Relaxed structures: Fm-3m K2PdCl6(111) on P63/mmc MoSe2(0001)

1 cell of K2PdCl6(111) on 4 of MoSe2(0001), with [1-10] along [11-20]; the film is strained by −2.7% and −2.7% in the plane and +2.2% along its normal. The learned potential PET-MAD placed the film on the substrate, for up to three pairs of terminations. DFT then relaxed up to 6 Å on each side of the interface, with the rest of the substrate held and the rest of the film rigid, and the same atoms of each slab alone.

The interface (24 Cl, 8 K, 16 Mo, 4 Pd and 32 Se atoms), relaxed in r2SCAN+rVV10:
84
Lattice="6.6199 0 0 -3.31 5.733 0 0 0 60.48" pbc="T T F"
Se 1.66 0.955 7.246
Se 4.97 0.955 7.246
Se 0.005 3.822 7.246
Se 3.315 3.822 7.246
Mo 0.003 1.91 8.901
Mo 3.313 1.91 8.901
Mo -1.652 4.777 8.901
Mo 1.658 4.777 8.901
Se 1.657 0.954 10.55
Se 4.967 0.954 10.55
Se 0.002 3.821 10.55
Se 3.312 3.821 10.55
Se 0 1.911 13.835
Se 3.31 1.911 13.835
Se -1.655 4.777 13.835
Se 1.655 4.777 13.835
Mo 1.655 0.956 15.494
Mo 4.965 0.956 15.494
Mo 0 3.822 15.494
Mo 3.31 3.822 15.494
Se 0 1.911 17.153
Se 3.31 1.911 17.153
Se -1.655 4.777 17.153
Se 1.655 4.777 17.153
Se 1.655 0.956 20.397
Se 4.965 0.956 20.397
Se 0 3.822 20.397
Se 3.31 3.822 20.397
Mo 0 1.911 22.057
Mo 3.31 1.911 22.057
Mo -1.655 4.777 22.057
Mo 1.655 4.777 22.057
Se 1.655 0.956 23.716
Se 4.965 0.956 23.716
Se 0 3.822 23.716
Se 3.31 3.822 23.716
Se -0.003 1.871 26.984
Se 3.308 1.87 26.984
Se -1.658 4.736 26.984
Se 1.652 4.736 26.982
Mo 1.652 0.914 28.635
Mo 4.962 0.911 28.64
Mo 0 3.782 28.64
Mo 3.305 3.782 28.64
Se -0.003 1.869 30.295
Se 3.307 1.869 30.294
Se -1.658 4.736 30.295
Se 1.652 4.736 30.297
Cl 4.957 0.866 33.428
Cl 0.009 3.76 33.415
Cl 3.285 3.76 33.421
K 1.645 0.88 33.604
Pd 1.645 4.702 34.763
Cl 1.643 2.829 36.139
Cl 0.024 5.631 36.144
Cl 3.262 5.631 36.148
K 4.954 2.784 36.262
K 1.646 4.692 39.005
Cl -0.044 1.844 39.073
Cl 3.329 1.847 39.085
Cl -1.666 4.654 39.08
Pd 4.958 2.78 40.44
Cl 4.95 0.904 41.796
Cl -0.033 3.713 41.798
Cl 3.341 3.718 41.808
K 1.645 0.869 41.875
K 4.956 2.781 44.684
Cl 1.644 2.743 44.759
Cl -0.044 5.666 44.752
Cl 3.329 5.669 44.764
Pd 1.648 0.869 46.118
Cl 0.031 1.807 47.486
Cl 3.277 1.802 47.476
Cl -1.67 4.726 47.475
K 1.645 4.691 47.553
K 1.648 0.867 50.351
Cl 4.96 0.822 50.465
Cl 0.028 3.76 50.467
Cl 3.26 3.752 50.452
Pd 1.652 4.687 51.844
K 4.962 2.777 53.026
Cl 1.649 2.801 53.186
Cl 0.023 5.632 53.195
Cl 3.291 5.627 53.184

The strained slab of Fm-3m K2PdCl6(111) alone (24 Cl, 8 K and 4 Pd atoms), relaxed in r2SCAN+rVV10:
36
Lattice="6.6199 0 0 -3.31 5.733 0 0 0 33.6" pbc="T T F"
Cl 4.952 0.843 6.898
Cl 0.006 3.747 6.902
Cl 3.271 3.744 6.883
K 1.643 0.865 7.055
Pd 1.647 4.686 8.239
Cl 1.65 2.817 9.617
Cl 0.036 5.616 9.629
Cl 3.269 5.614 9.618
K 4.96 2.772 9.731
K 1.648 4.68 12.527
Cl -0.042 1.832 12.595
Cl 3.331 1.835 12.607
Cl -1.663 4.643 12.602
Pd 4.96 2.769 13.961
Cl 4.952 0.892 15.317
Cl -0.031 3.701 15.319
Cl 3.343 3.706 15.329
K 1.647 0.857 15.396
K 4.958 2.769 18.206
Cl 1.647 2.732 18.28
Cl -0.042 5.654 18.273
Cl 3.331 5.657 18.285
Pd 1.65 0.858 19.64
Cl 0.033 1.795 21.008
Cl 3.279 1.79 20.998
Cl -1.667 4.714 20.996
K 1.647 4.679 21.075
K 1.651 0.855 23.873
Cl 4.962 0.81 23.986
Cl 0.03 3.748 23.989
Cl 3.262 3.74 23.974
Pd 1.654 4.676 25.365
K 4.965 2.765 26.548
Cl 1.652 2.789 26.708
Cl 0.026 5.62 26.717
Cl 3.294 5.616 26.705
